Relaxed structures from a DFT study of interstitial N at the coincidence interface of B20 CoSi(001) with O-terminated α-quartz SiO2(0001)

They can include metastable forms and reference structures, such as a clean host or a free molecule. Learned potentials proposed many of the starting structures, and made any amorphous part.

A periodic cell (Co64NSi64), relaxed in r2SCAN:
129
Lattice="0 8.7648 8.7648 8.7648 0 8.7648 8.7648 8.7648 0" pbc="T T T"
Si 2.859 2.866 1.496
Co 3.737 5.009 1.539
Si 7.254 7.257 1.504
Co 8.114 9.406 1.544
Co 1.535 1.548 2.821
Co 5.915 5.928 2.834
Si 5.056 3.688 2.873
Si 9.438 8.079 2.863
Si 3.685 1.505 3.677
Co 2.815 3.726 3.743
Co 7.199 3.746 3.744
Si 8.063 5.89 3.691
Co 7.206 8.125 3.738
Co 11.584 8.124 3.719
Si 8.065 10.269 3.689
Si 3.707 5.815 3.783
Co 5.009 2.823 5.014
Co 5.018 7.207 5.035
Co 9.39 7.209 5.001
Co 9.397 11.581 5.03
Si 1.489 5.052 5.082
Si 5.887 5.061 5.077
Si 5.873 9.448 5.065
Si 10.26 9.441 5.053
Si 11.645 7.224 5.808
Si 7.256 2.879 5.885
Co 8.122 5.021 5.93
Si 2.87 7.25 5.915
Si 7.247 7.258 5.884
Co 3.732 9.402 5.935
Co 8.1 9.411 5.916
Co 12.518 9.417 5.891
Si 7.241 11.635 5.88
Si 11.623 11.635 5.885
Co 8.109 13.774 5.931
Co 3.735 5.007 5.953
Co 5.944 1.556 7.192
Co 1.542 5.927 7.217
Co 5.927 5.929 7.214
Co 10.311 5.945 7.2
Si 9.41 8.068 7.211
Si 13.889 8.071 7.193
Co 5.909 10.318 7.205
Co 10.294 10.286 7.226
Si 9.438 12.465 7.248
Si 5.07 3.697 7.255
Si 9.443 3.698 7.258
Si 5.055 8.077 7.259
Co 11.718 8.152 7.878
Si 12.47 5.892 8.039
Si 12.479 10.322 8.012
Si 8.079 1.507 8.074
Co 7.205 3.74 8.124
Co 11.587 3.747 8.118
Si 3.688 5.885 8.085
Si 8.06 5.877 8.068
Co 2.821 8.123 8.126
Co 7.189 8.132 8.117
Co 15.981 8.125 8.115
Si 3.682 10.272 8.075
Si 8.04 10.276 8.067
Co 7.199 12.503 8.116
Co 11.583 12.514 8.114
Si 8.074 14.648 8.077
Co 9.394 2.833 9.4
Si 5.877 5.059 9.447
Co 5.011 7.209 9.4
Co 9.316 7.161 9.392
Co 13.813 7.205 9.379
Si 1.494 9.448 9.444
Si 14.657 9.45 9.428
Si 5.87 9.452 9.442
Si 10.118 9.598 9.426
Co 5.004 11.598 9.4
Co 13.774 11.586 9.396
Co 9.36 11.656 9.401
Si 5.889 13.823 9.442
Si 10.262 13.842 9.449
Co 9.393 15.978 9.4
Si 10.256 5.063 9.452
N 11.018 8.157 9.537
Co 8.108 5.006 10.326
Si 7.225 7.255 10.271
Co 3.731 9.403 10.306
Co 8.089 9.403 10.334
Co 12.504 9.392 10.268
Si 11.624 11.64 10.258
Si 16.009 11.634 10.265
Si 7.23 11.654 10.271
Co 8.106 13.796 10.317
Co 12.496 13.78 10.308
Si 11.63 16.02 10.263
Si 11.859 7.102 10.557
Si 9.431 3.682 11.644
Co 5.925 5.922 11.587
Co 10.29 5.9 11.637
Si 5.057 8.077 11.625
Co 5.925 10.318 11.587
Co 10.288 10.335 11.605
Co 14.674 10.305 11.584
Si 9.433 12.478 11.647
Si 13.818 12.455 11.632
Co 10.306 14.7 11.589
Si 9.413 8.067 11.698
Si 13.851 8.099 11.659
Si 12.457 14.642 12.443
Si 8.06 5.876 12.468
Co 7.197 8.121 12.506
Si 8.06 10.277 12.469
Si 12.442 10.263 12.458
Co 11.583 12.498 12.497
Co 15.961 12.491 12.501
Co 11.603 8.11 12.566
Co 13.801 15.966 13.749
Co 9.388 7.199 13.811
Si 5.891 9.455 13.812
Si 10.255 9.451 13.84
Co 9.392 11.599 13.787
Co 13.772 11.587 13.775
Si 10.261 13.827 13.821
Si 14.645 13.819 13.82
Si 11.629 11.636 14.646
Si 16.02 16.012 14.646
Co 8.116 9.401 14.696
Co 12.498 13.772 14.674
Si 9.443 8.078 16.024
Co 10.305 10.318 15.977
Si 13.818 12.46 16.015
Co 14.706 14.68 15.964

A periodic cell (Co81NO84Si116), relaxed in r2SCAN with the first 53 atoms held:
282
Lattice="8.7644 0 0 -4.3822 17.5288 0 0.4487 0.4788 22.386" pbc="T T T"
Si 4.961 2.106 0.055
Si 5.24 7.024 0.192
Co 1.742 8.999 0.379
Si 0.798 11.449 0.407
Si 0.875 2.585 0.453
Si -3.545 15.672 0.505
Si 0.904 15.664 0.513
Co 1.72 0.313 0.612
Co 6.08 4.742 0.554
Co 1.71 4.808 0.555
Si 0.775 6.864 0.585
Co 6.117 9.206 0.722
Co 1.696 13.531 0.729
Co 6.09 0.322 0.773
Co -2.66 13.545 0.801
Si -0.496 4.602 1.247
Si 8.269 0.207 1.279
Si -0.508 8.976 1.32
Si 3.877 13.313 1.329
Si 3.868 0.141 1.441
Co 3.057 2.437 1.383
Si 3.843 4.599 1.356
Co -1.408 6.84 1.446
Co 3.075 6.915 1.446
Si 3.875 9.056 1.356
Co -1.292 11.284 1.366
Si -0.504 13.457 1.439
Co 7.423 2.461 1.516
Co 2.893 11.208 1.535
Co -1.381 15.606 1.588
Co 3.031 15.618 1.562
Si 5.923 9.866 20.24
Si 1.779 1.91 20.289
Si 1.935 6.838 20.293
Si 1.665 12.05 20.29
Si -2.712 14.77 20.303
Si 1.408 17.558 20.334
Si 5.902 5.007 20.362
O 5.599 11.293 20.96
O 2.257 5.487 21.055
O 2.32 0.68 21.152
O 5.605 1.396 21.216
O 0.958 2.953 21.24
O -2.026 13.551 21.185
O 5.63 6.295 21.336
O 5.339 15.816 21.296
O 1.158 16.252 21.252
O 1.503 8 21.426
O 6.083 8.739 21.401
O 1.635 10.843 21.438
O 1.351 13.187 21.415
O 6.093 3.86 21.544
Si -2.283 12.115 22.076
Co 0.838 1.568 2.684
Co 5.191 1.591 2.736
Si 1.707 3.799 2.69
Si 6.034 3.793 2.654
Co 0.836 5.942 2.711
Co 5.182 5.952 2.687
Si 1.686 8.198 2.693
Si 6.036 8.171 2.729
Co 0.753 10.284 2.696
Co 5.193 10.336 2.793
Si -2.737 12.511 2.777
Si 1.657 12.562 2.79
Co 0.804 14.724 2.837
Co 5.154 14.709 2.781
Si -2.723 16.944 2.78
Si 1.688 16.941 2.809
Si -1.334 5.949 3.526
Si 3.063 5.975 3.542
Si -1.36 10.351 3.544
Si 3.052 1.588 3.556
Si 7.443 1.589 3.565
Co -0.407 3.727 3.596
Co 3.933 3.713 3.606
Co -0.447 8.095 3.618
Co 3.935 8.116 3.639
Si 3.039 10.353 3.587
Si -1.353 14.731 3.644
Si 3.041 14.727 3.628
Co -0.465 12.477 3.669
Co 3.911 12.477 3.687
Co -0.45 16.874 3.693
Co 3.945 16.883 3.67
Co 1.737 0.272 4.931
Co 6.135 0.263 4.941
Si 0.877 2.403 4.947
Si 5.256 2.398 4.946
Co 1.756 4.634 4.875
Co 6.125 4.623 4.862
Si 0.877 6.776 4.928
Si 5.249 6.762 4.921
Co 1.727 9.028 4.889
Co 6.093 9.019 4.899
Co -2.666 13.408 4.95
Si 0.849 11.16 4.964
Si 5.233 11.168 4.995
Co 1.73 13.395 4.961
Si -3.538 15.554 5.009
Si 0.86 15.558 5.017
Si -0.499 4.597 5.723
Si 3.888 4.575 5.74
Si -0.536 8.976 5.74
Si 3.864 0.22 5.819
Si 8.257 0.207 5.811
Co 3.017 2.424 5.838
Co 7.4 2.454 5.796
Co -1.382 6.816 5.764
Co 3.013 6.823 5.803
Si 3.862 8.974 5.773
Co -1.394 11.211 5.84
Si -0.521 13.354 5.803
Si 3.857 13.352 5.829
Co 2.962 11.223 5.858
Co -1.397 15.635 5.867
Co 2.999 15.609 5.864
Co 0.772 1.54 7.098
Co 5.218 1.511 7.082
Si 1.701 3.742 7.12
Co 0.841 5.898 7.068
Co 5.2 5.902 7.063
Si 1.694 8.123 7.139
Si 6.053 8.142 7.098
Co 0.806 10.236 7.067
Co 5.153 10.287 7.121
Co 0.795 14.674 7.101
Si 6.097 3.724 7.174
Si -2.741 12.531 7.211
Co 5.139 14.704 7.16
Si -2.732 16.925 7.206
Si 1.707 16.935 7.235
Si 1.639 12.489 7.349
Co 3.955 3.737 7.926
Co -0.418 3.778 7.942
Si 3.049 5.939 7.934
Si -1.296 5.988 7.914
Co -0.452 8.082 7.931
Si 2.987 10.289 7.937
Si -1.383 14.64 7.889
Si 2.9 14.67 7.941
Si 7.385 1.526 7.958
Co 3.9 8.066 8.046
Si -1.26 10.405 8.022
Co -0.544 12.547 8.013
Co 3.881 12.499 8.038
Si 3.157 1.592 8.064
Co -0.452 16.794 8.115
Co 3.901 16.898 8.13
Co 1.644 0.405 9.217
Co 6.177 4.726 9.202
Co 6.137 9.047 9.175
Co 1.732 4.617 9.286
Si 5.314 6.801 9.328
Si 0.841 6.792 9.412
Co 1.766 8.905 9.392
Co 0.679 11.09 9.434
Co -2.714 13.379 9.354
Si 0.766 2.455 9.496
Si 5.24 11.122 9.454
Co 1.799 16.111 9.503
Co 1.796 13.322 9.629
Si -2.842 15.731 9.692
Co 5.426 0.875 9.761
Co 7.214 2.671 9.824
Co 3.915 14.902 9.806
Si 4.047 4.677 9.92
N 0.126 16.8 9.89
Si -0.498 9.111 9.982
Co 2.912 11.077 9.981
Co -0.677 15.052 9.961
Co 3.124 2.454 10.121
Co -1.308 6.989 10.125
Si 4.015 9.034 10.145
Si 7.704 0.264 10.187
Si -0.487 4.734 10.165
Co 2.991 6.678 10.221
Si -0.735 12.677 10.363
Si 4.048 12.889 10.612
Si -1.169 17.725 10.725
Si 1.682 14.754 11.311
Si 5.78 2.252 11.441
Si 1.904 5.127 11.426
Si 1.591 10.001 11.416
O 4.043 8.069 11.574
O 3.855 17.732 11.768
O 0.215 4.957 11.891
O -1.117 12.261 11.935
O 4.333 2.862 12.024
O 7.142 6.811 11.988
O 0.162 15.086 11.996
O 0.131 9.995 12.215
O 4.27 12.728 12.24
O -1.277 17.24 12.296
O 2.536 14.689 12.708
O 2.534 4.554 12.811
O 2.484 9.71 12.778
O 6.572 1.944 12.852
Si -0.675 5.991 12.936
Si -0.538 11.231 13.044
Si 7.911 1.041 13.122
Si 3.623 8.609 13.074
Si -0.472 16.095 13.13
Si 3.67 3.542 13.358
Si 3.672 13.731 13.355
O 0.394 1.97 13.589
O 0.477 6.845 13.676
O 4.869 9.294 13.797
O 0.56 12.041 13.906
O 4.847 14.662 13.914
O 7.363 5.008 13.988
O 3.028 7.416 13.985
O -1.604 10.519 14.004
O 0.667 16.853 13.96
O -1.385 15.222 14.12
O 2.951 2.403 14.227
O 4.783 4.358 14.154
O 3.177 17.561 14.335
O 3.029 12.842 14.53
Si 1.472 2.06 14.804
Si 1.645 7.072 14.766
Si 6.045 9.694 14.816
Si -2.666 14.65 14.918
Si 6.154 4.603 14.974
Si 1.639 12.253 15.089
Si 1.81 17.11 15.069
O 1.536 0.622 15.507
O 6.593 8.34 15.525
O -2.401 13.157 15.488
O 1.861 5.736 15.629
O 6.546 3.248 15.746
O 1.224 8.299 15.724
O 1.978 10.838 15.77
O 2.109 15.731 15.846
O 1.089 3.214 15.868
O 5.877 5.815 15.997
O 5.508 10.684 15.974
O 5.682 0.751 16.065
O 1.048 13.308 16.168
O -3.025 15.586 16.17
Si 5.868 12.116 16.631
Si 1.43 4.576 16.67
Si 6.133 7.263 16.654
Si 1.479 9.591 16.651
Si -3.028 17.099 16.713
Si 6.008 2.153 16.813
Si 1.482 14.688 16.908
O 4.739 7.739 17.32
O 4.509 12.619 17.336
O 0.089 10 17.363
O 4.674 2.726 17.509
O 0.083 4.998 17.456
O 0.164 15.349 17.548
O 4.323 17.311 17.47
O 2.674 4.414 17.683
O 2.614 9.278 17.744
O -1.698 11.938 17.714
O -1.735 17.262 17.66
O 7.291 7.118 17.776
O 7.174 1.921 17.9
O 2.612 14.361 18.019
Si 3.818 8.464 18.429
Si -0.639 10.953 18.439
Si 3.77 3.589 18.535
Si -0.542 6.027 18.538
Si -0.678 16.369 18.486
Si 8.152 0.827 18.585
Si 3.775 13.375 18.555
O 0.699 1.553 19.136
O 0.335 17.445 19.136
O 4.725 9.527 19.241
O 0.462 11.838 19.235
O 4.74 4.631 19.333
O 0.655 6.791 19.286
O 4.905 14.195 19.338
O 3.209 7.388 19.452
O -1.431 9.994 19.472
O 3.053 12.272 19.514
O -1.494 15.43 19.505
O 3.047 2.628 19.577
O 7.291 5.203 19.58
O 2.908 17.577 19.712

A periodic cell (Co81NO84Si116), relaxed in r2SCAN with the first 53 atoms held:
282
Lattice="8.7644 0 0 -4.3822 17.5288 0 0.4487 0.4788 22.386" pbc="T T T"
Si 4.961 2.106 0.055
Si 5.24 7.024 0.192
Co 1.742 8.999 0.379
Si 0.798 11.449 0.407
Si 0.875 2.585 0.453
Si -3.545 15.672 0.505
Si 0.904 15.664 0.513
Co 1.72 0.313 0.612
Co 6.08 4.742 0.554
Co 1.71 4.808 0.555
Si 0.775 6.864 0.585
Co 6.117 9.206 0.722
Co 1.696 13.531 0.729
Co 6.09 0.322 0.773
Co -2.66 13.545 0.801
Si -0.496 4.602 1.247
Si 8.269 0.207 1.279
Si -0.508 8.976 1.32
Si 3.877 13.313 1.329
Si 3.868 0.141 1.441
Co 3.057 2.437 1.383
Si 3.843 4.599 1.356
Co -1.408 6.84 1.446
Co 3.075 6.915 1.446
Si 3.875 9.056 1.356
Co -1.292 11.284 1.366
Si -0.504 13.457 1.439
Co 7.423 2.461 1.516
Co 2.893 11.208 1.535
Co -1.381 15.606 1.588
Co 3.031 15.618 1.562
Si 5.923 9.866 20.24
Si 1.779 1.91 20.289
Si 1.935 6.838 20.293
Si 1.665 12.05 20.29
Si -2.712 14.77 20.303
Si 1.408 17.558 20.334
Si 5.902 5.007 20.362
O 5.599 11.293 20.96
O 2.257 5.487 21.055
O 2.32 0.68 21.152
O 5.605 1.396 21.216
O 0.958 2.953 21.24
O -2.026 13.551 21.185
O 5.63 6.295 21.336
O 5.339 15.816 21.296
O 1.158 16.252 21.252
O 1.503 8 21.426
O 6.083 8.739 21.401
O 1.635 10.843 21.438
O 1.351 13.187 21.415
O 6.093 3.86 21.544
Si -2.283 12.115 22.076
Co 0.836 1.568 2.688
Co 5.19 1.592 2.738
Si 1.707 3.8 2.691
Si 6.036 3.794 2.655
Co 0.838 5.944 2.71
Co 5.183 5.954 2.686
Si 1.688 8.2 2.691
Si 6.039 8.173 2.729
Co 0.755 10.287 2.694
Co 5.195 10.339 2.79
Si -2.736 12.514 2.775
Si 1.66 12.568 2.791
Co 0.804 14.729 2.838
Co 5.151 14.713 2.782
Si -2.723 16.947 2.784
Si 1.688 16.945 2.813
Si -1.331 5.952 3.526
Si 3.065 5.978 3.542
Si -1.355 10.356 3.542
Si 3.051 1.592 3.56
Si 7.441 1.593 3.572
Co -0.406 3.727 3.599
Co 3.934 3.717 3.605
Co -0.445 8.097 3.616
Co 3.939 8.119 3.639
Si 3.042 10.357 3.586
Si -1.351 14.739 3.643
Si 3.041 14.736 3.633
Co -0.461 12.485 3.668
Co 3.91 12.482 3.686
Co -0.451 16.882 3.698
Co 3.942 16.89 3.678
Co 1.737 0.281 4.938
Co 6.131 0.268 4.947
Si 5.258 2.404 4.945
Co 1.756 4.637 4.875
Co 6.131 4.63 4.86
Si 0.882 6.781 4.927
Si 5.255 6.766 4.921
Co 1.737 9.031 4.881
Co 6.102 9.023 4.897
Co -2.665 13.414 4.936
Si 0.872 2.404 4.956
Si 0.858 11.17 4.957
Si 5.237 11.171 4.987
Co 1.73 13.409 4.962
Si -3.539 15.566 5.011
Si 0.867 15.571 5.027
Si -0.496 4.599 5.73
Si 3.89 4.584 5.737
Si -0.526 8.98 5.738
Si 3.86 0.221 5.84
Si 8.242 0.216 5.829
Co 3.015 2.434 5.836
Co 7.399 2.458 5.811
Co -1.373 6.822 5.768
Co 3.017 6.832 5.799
Si 3.866 8.979 5.772
Co -1.386 11.224 5.835
Si -0.509 13.377 5.798
Si 3.859 13.361 5.822
Co 2.963 11.238 5.86
Co -1.393 15.648 5.852
Co 2.993 15.62 5.881
Co 0.821 10.246 7.039
Co 0.774 1.541 7.108
Co 5.203 1.524 7.075
Si 1.699 3.746 7.122
Co 0.841 5.912 7.067
Co 5.21 5.906 7.062
Si 1.703 8.135 7.146
Si 6.065 8.142 7.1
Co 5.171 10.284 7.105
Co 0.831 14.698 7.125
Si 6.097 3.729 7.172
Si -2.734 12.539 7.164
Co 5.152 14.711 7.151
Si -2.72 16.93 7.223
Si 1.668 16.955 7.308
Si 1.644 12.497 7.407
Si -1.351 14.681 7.849
Co 3.95 3.745 7.919
Si -1.285 5.995 7.922
Si 3.059 5.951 7.93
Co -0.43 8.092 7.946
Si 2.981 10.279 7.925
Si 7.403 1.537 8.006
Co -0.407 3.779 7.952
Co 3.906 8.075 8.047
Si -1.226 10.399 8.011
Co 3.912 12.475 8.031
Co -0.568 12.588 7.997
Si 2.957 14.647 7.95
Si 3.157 1.601 8.067
Co 3.887 16.905 8.098
Co -0.461 16.85 8.196
Co 1.695 0.377 9.233
Co 6.189 4.718 9.198
Co 6.173 9.036 9.176
Co 1.728 4.655 9.261
Si 5.321 6.795 9.324
Co -2.73 13.381 9.299
Si 0.853 6.818 9.435
Co 1.778 8.941 9.442
Co 0.654 11.122 9.406
Si 5.318 11.108 9.427
Co 1.712 15.897 9.408
Si 0.801 2.453 9.509
Co 5.518 0.798 9.591
Si -2.612 15.702 9.702
Co 2.048 13.231 9.814
Co 4.022 15.022 9.802
Co 7.215 2.681 9.866
Si 4.057 4.675 9.923
Co -0.474 14.674 9.874
Si -0.473 9.111 10.013
Co 3.098 11.063 9.962
Co 3.095 2.519 10.103
Co -1.3 6.987 10.13
Si -0.476 4.735 10.165
Co 3.004 6.684 10.227
Si 4.057 9.013 10.152
Si 3.175 17.445 10.226
Si -0.983 12.511 10.365
Si -0.839 17.688 10.469
Si 4.235 12.967 10.601
N 1.601 11.742 10.88
Si 1.708 14.79 11.305
Si 5.697 2.099 11.376
Si 1.92 5.105 11.414
Si 1.58 10.099 11.488
O 4.038 8.077 11.595
O 3.823 17.663 11.739
O 0.23 4.953 11.889
O -1.245 12.084 11.941
O 4.263 2.707 11.991
O 7.126 6.778 11.98
O 0.175 14.964 11.965
O -1.104 17.181 12.044
O 0.11 9.875 12.25
O 4.354 12.808 12.233
O 2.574 14.761 12.689
O 6.522 1.853 12.785
O 2.543 4.492 12.784
O 2.522 9.789 12.798
Si -0.695 5.957 12.932
Si -0.475 16.048 13.02
Si 7.871 0.983 13.089
Si 3.592 8.618 13.086
Si -0.585 11.116 13.06
Si 3.648 3.442 13.322
Si 3.655 13.749 13.348
O 0.346 1.916 13.566
O 0.418 6.823 13.711
O 4.83 9.251 13.861
O 0.474 11.986 13.911
O 0.623 16.777 13.933
O 7.338 4.954 13.961
O 2.958 7.415 13.953
O -1.619 10.414 14.046
O 4.765 14.671 14.026
O -1.478 15.224 13.971
O 4.779 4.247 14.106
O 2.907 2.329 14.205
O 3.133 17.514 14.308
O 2.953 12.796 14.431
Si 1.422 2.021 14.785
Si 1.603 7.057 14.773
Si 6.131 4.536 14.943
Si 6.017 9.633 14.866
Si -2.661 14.633 14.902
Si 1.765 17.062 15.037
Si 1.59 12.219 15.056
O -2.385 13.128 15.45
O 1.468 0.596 15.514
O 1.848 5.723 15.632
O 6.569 8.275 15.553
O 6.542 3.191 15.724
O 1.199 8.282 15.739
O 1.066 3.202 15.827
O 1.961 10.819 15.753
O 2.089 15.7 15.831
O 5.634 0.711 16.026
O 5.833 5.748 15.968
O 5.513 10.655 16.011
O 1.032 13.285 16.144
O -2.906 15.558 16.188
Si 5.884 12.108 16.619
Si 1.437 4.541 16.656
Si 6.109 7.18 16.657
Si 1.477 9.578 16.651
Si -2.998 17.07 16.726
Si 6.011 2.093 16.79
Si 1.471 14.657 16.897
O 4.729 7.673 17.338
O 4.529 12.63 17.323
O 0.1 9.989 17.383
O 4.712 2.681 17.537
O 0.111 4.942 17.487
O 4.369 17.216 17.526
O 2.706 4.361 17.633
O 0.163 15.323 17.553
O -1.694 17.287 17.646
O 2.636 9.269 17.721
O -1.68 11.944 17.702
O 7.207 1.832 17.834
O 7.281 7.034 17.761
O 2.609 14.334 18
Si 3.825 8.449 18.425
Si -0.634 10.956 18.441
Si 3.791 3.565 18.528
Si -0.528 5.983 18.546
Si 3.781 13.365 18.547
Si -0.667 16.364 18.479
Si 8.175 0.777 18.587
O 0.703 1.545 19.131
O 0.352 17.434 19.127
O 4.739 9.515 19.227
O 0.462 11.846 19.236
O 4.748 4.627 19.322
O 0.656 6.782 19.281
O 4.9 14.188 19.345
O 3.207 7.394 19.461
O -1.43 10.002 19.476
O 3.054 12.262 19.508
O -1.506 15.441 19.495
O 3.049 2.631 19.581
O 7.307 5.178 19.603
O 2.915 17.572 19.729

A periodic cell (Co81NO84Si116), relaxed in r2SCAN with the first 53 atoms held:
282
Lattice="8.7644 0 0 -4.3822 17.5288 0 0.4487 0.4788 22.386" pbc="T T T"
Si 4.961 2.106 0.055
Si 5.24 7.024 0.192
Co 1.742 8.999 0.379
Si 0.798 11.449 0.407
Si 0.875 2.585 0.453
Si -3.545 15.672 0.505
Si 0.904 15.664 0.513
Co 1.72 0.313 0.612
Co 6.08 4.742 0.554
Co 1.71 4.808 0.555
Si 0.775 6.864 0.585
Co 6.117 9.206 0.722
Co 1.696 13.531 0.729
Co 6.09 0.322 0.773
Co -2.66 13.545 0.801
Si -0.496 4.602 1.247
Si 8.269 0.207 1.279
Si -0.508 8.976 1.32
Si 3.877 13.313 1.329
Si 3.868 0.141 1.441
Co 3.057 2.437 1.383
Si 3.843 4.599 1.356
Co -1.408 6.84 1.446
Co 3.075 6.915 1.446
Si 3.875 9.056 1.356
Co -1.292 11.284 1.366
Si -0.504 13.457 1.439
Co 7.423 2.461 1.516
Co 2.893 11.208 1.535
Co -1.381 15.606 1.588
Co 3.031 15.618 1.562
Si 5.923 9.866 20.24
Si 1.779 1.91 20.289
Si 1.935 6.838 20.293
Si 1.665 12.05 20.29
Si -2.712 14.77 20.303
Si 1.408 17.558 20.334
Si 5.902 5.007 20.362
O 5.599 11.293 20.96
O 2.257 5.487 21.055
O 2.32 0.68 21.152
O 5.605 1.396 21.216
O 0.958 2.953 21.24
O -2.026 13.551 21.185
O 5.63 6.295 21.336
O 5.339 15.816 21.296
O 1.158 16.252 21.252
O 1.503 8 21.426
O 6.083 8.739 21.401
O 1.635 10.843 21.438
O 1.351 13.187 21.415
O 6.093 3.86 21.544
Si -2.283 12.115 22.076
Co 0.837 1.566 2.686
Co 5.191 1.591 2.736
Si 1.706 3.798 2.687
Si 6.035 3.794 2.651
Co 0.837 5.945 2.707
Co 5.182 5.956 2.682
Si 1.687 8.204 2.689
Si 6.038 8.176 2.727
Co 0.753 10.289 2.695
Co 5.194 10.341 2.791
Si -2.735 12.515 2.779
Si 1.66 12.567 2.794
Co 0.804 14.726 2.843
Co 5.152 14.711 2.785
Si -2.722 16.944 2.785
Si 1.687 16.942 2.814
Si -1.332 5.953 3.521
Si 3.063 5.979 3.538
Si -1.358 10.359 3.544
Si 3.051 1.588 3.558
Si 7.443 1.589 3.568
Co -0.407 3.726 3.592
Co 3.934 3.716 3.6
Co -0.446 8.104 3.613
Co 3.936 8.123 3.634
Si 3.041 10.359 3.586
Si -1.352 14.735 3.647
Si 3.04 14.734 3.636
Co -0.462 12.485 3.675
Co 3.911 12.483 3.689
Co -0.45 16.875 3.701
Co 3.943 16.885 3.678
Co 1.738 0.275 4.94
Co 6.139 0.267 4.948
Si 0.872 2.397 4.95
Si 5.259 2.401 4.937
Co 1.753 4.634 4.865
Co 6.127 4.628 4.852
Si 0.882 6.786 4.911
Si 5.252 6.77 4.909
Co 1.728 9.036 4.884
Co 6.095 9.026 4.897
Co -2.663 13.412 4.949
Si 0.852 11.169 4.965
Si 5.237 11.175 4.994
Co 1.729 13.404 4.973
Si -3.537 15.562 5.018
Si 0.865 15.566 5.035
Si -0.501 4.594 5.717
Si 3.883 4.584 5.728
Si -0.534 8.987 5.737
Si 3.859 0.213 5.839
Si 8.255 0.21 5.828
Co 3.019 2.428 5.829
Co 7.406 2.457 5.809
Co -1.377 6.83 5.754
Co 3.012 6.834 5.792
Si 3.862 8.979 5.77
Co -1.388 11.225 5.845
Si -0.515 13.37 5.816
Si 3.861 13.357 5.83
Co 2.964 11.225 5.858
Co -1.395 15.634 5.868
Co 2.995 15.621 5.886
Co 0.809 5.915 7.034
Co 5.198 5.918 7.04
Co 0.766 1.544 7.116
Co 5.204 1.527 7.066
Si 1.684 3.745 7.086
Si 6.089 3.736 7.143
Si 1.688 8.128 7.133
Si 6.053 8.152 7.093
Co 0.808 10.244 7.066
Co 5.154 10.289 7.115
Co 0.814 14.69 7.14
Si -2.732 12.542 7.207
Co 5.144 14.71 7.159
Si -2.722 16.927 7.228
Si 1.675 16.95 7.295
Si 1.642 12.488 7.355
Co 3.947 3.745 7.908
Si 3.057 5.943 7.924
Si -1.294 6.012 7.892
Co -0.452 8.1 7.933
Si 2.985 10.283 7.941
Si -1.369 14.676 7.89
Si 7.372 1.53 7.973
Co -0.411 3.748 7.958
Co 3.893 8.063 8.042
Si -1.254 10.42 8.029
Co 3.897 12.475 8.023
Co -0.543 12.575 8.034
Si 2.944 14.66 7.959
Si 3.156 1.601 8.058
Co 3.89 16.908 8.124
Co -0.447 16.855 8.158
Co 1.638 4.703 9.133
Co 6.182 4.753 9.14
Co 1.711 0.395 9.23
Co 6.132 9.052 9.171
Si 5.303 6.81 9.314
Co -2.738 13.383 9.346
Si 0.823 6.802 9.431
Co 1.769 8.891 9.399
Co 0.686 11.09 9.443
Co 1.691 15.972 9.429
Si 5.232 11.112 9.453
Co 5.494 0.805 9.603
Co 1.877 13.316 9.608
Si 0.602 2.328 9.676
Si -2.697 15.714 9.747
Co 7.118 2.683 9.833
Co 3.953 14.999 9.835
Si 4.115 4.679 9.915
Co -0.517 14.888 9.92
Si -0.503 9.128 9.989
Co 2.928 11.066 9.985
Co 3.379 2.447 10.133
Si -0.577 4.784 10.135
Co -1.329 7.015 10.132
Co 2.967 6.57 10.236
Si 4.009 9.001 10.158
Si 3.202 17.516 10.238
Si -0.803 12.61 10.373
Si -0.828 17.493 10.472
N 1.751 3.313 10.567
Si 4.06 12.917 10.582
Si 1.686 14.735 11.285
Si 5.708 2.079 11.418
Si 1.593 9.99 11.416
Si 1.895 4.827 11.451
O 4.034 8.048 11.589
O 3.832 17.637 11.771
O 0.193 4.926 11.85
O -1.169 12.192 11.943
O 7.146 6.799 11.99
O 0.182 14.965 12.006
O 4.293 2.689 12.068
O -1.094 17.176 12.099
O 0.128 9.956 12.21
O 4.288 12.747 12.211
O 2.568 14.71 12.667
O 6.553 1.837 12.814
O 2.486 9.709 12.778
O 2.569 4.525 12.902
Si -0.659 5.965 12.918
Si -0.548 11.185 13.047
Si 7.904 0.972 13.116
Si 3.621 8.603 13.083
Si -0.443 16.053 13.07
Si 3.673 13.731 13.333
Si 3.676 3.447 13.386
O 0.381 1.915 13.572
O 0.496 6.815 13.654
O 4.865 9.297 13.801
O 0.549 12.018 13.888
O 4.829 14.657 13.93
O 0.673 16.795 13.949
O 7.384 4.984 13.978
O 3.033 7.417 14.004
O -1.585 10.468 14.028
O 4.83 4.243 14.141
O -1.423 15.244 14.055
O 2.941 2.329 14.271
O 3.181 17.512 14.346
O 3.01 12.829 14.487
Si 1.44 2.027 14.808
Si 1.641 7.058 14.762
Si 6.041 9.668 14.829
Si -2.66 14.641 14.9
Si 6.182 4.556 14.964
Si 1.632 12.236 15.068
Si 1.801 17.076 15.065
O 1.469 0.602 15.535
O 6.576 8.305 15.525
O -2.388 13.142 15.461
O 1.848 5.737 15.647
O 1.2 8.293 15.706
O 1.06 3.212 15.838
O 6.594 3.218 15.757
O 1.977 10.825 15.755
O 2.106 15.711 15.859
O 5.669 0.734 16.039
O 5.87 5.775 15.973
O 5.518 10.67 15.981
O 1.045 13.29 16.152
O -2.989 15.557 16.174
Si 6.13 7.217 16.646
Si 1.481 9.576 16.637
Si 5.883 12.111 16.618
Si 1.43 4.553 16.664
Si -3.024 17.064 16.73
Si 6.027 2.12 16.805
Si 1.479 14.659 16.91
O 4.747 7.694 17.334
O 4.528 12.617 17.332
O 0.104 9.989 17.373
O 4.708 2.705 17.521
O 0.099 4.958 17.484
O 4.345 17.231 17.529
O 0.164 15.317 17.56
O -1.712 17.253 17.645
O 2.693 4.371 17.65
O 2.632 9.255 17.712
O -1.68 11.938 17.699
O 7.3 7.077 17.754
O 7.193 1.857 17.881
O 2.61 14.33 18.017
Si 3.827 8.449 18.423
Si -0.631 10.95 18.435
Si 3.786 3.571 18.528
Si -0.532 6.005 18.54
Si -0.668 16.358 18.484
Si 8.168 0.787 18.601
Si 3.783 13.359 18.554
O 0.706 1.544 19.133
O 0.35 17.435 19.125
O 4.732 9.518 19.232
O 0.464 11.84 19.234
O 4.743 4.626 19.329
O 0.656 6.788 19.284
O 4.906 14.188 19.341
O 3.209 7.39 19.457
O -1.431 9.999 19.472
O 3.059 12.258 19.516
O -1.496 15.436 19.508
O 3.051 2.624 19.577
O 7.297 5.198 19.591
O 2.918 17.569 19.742
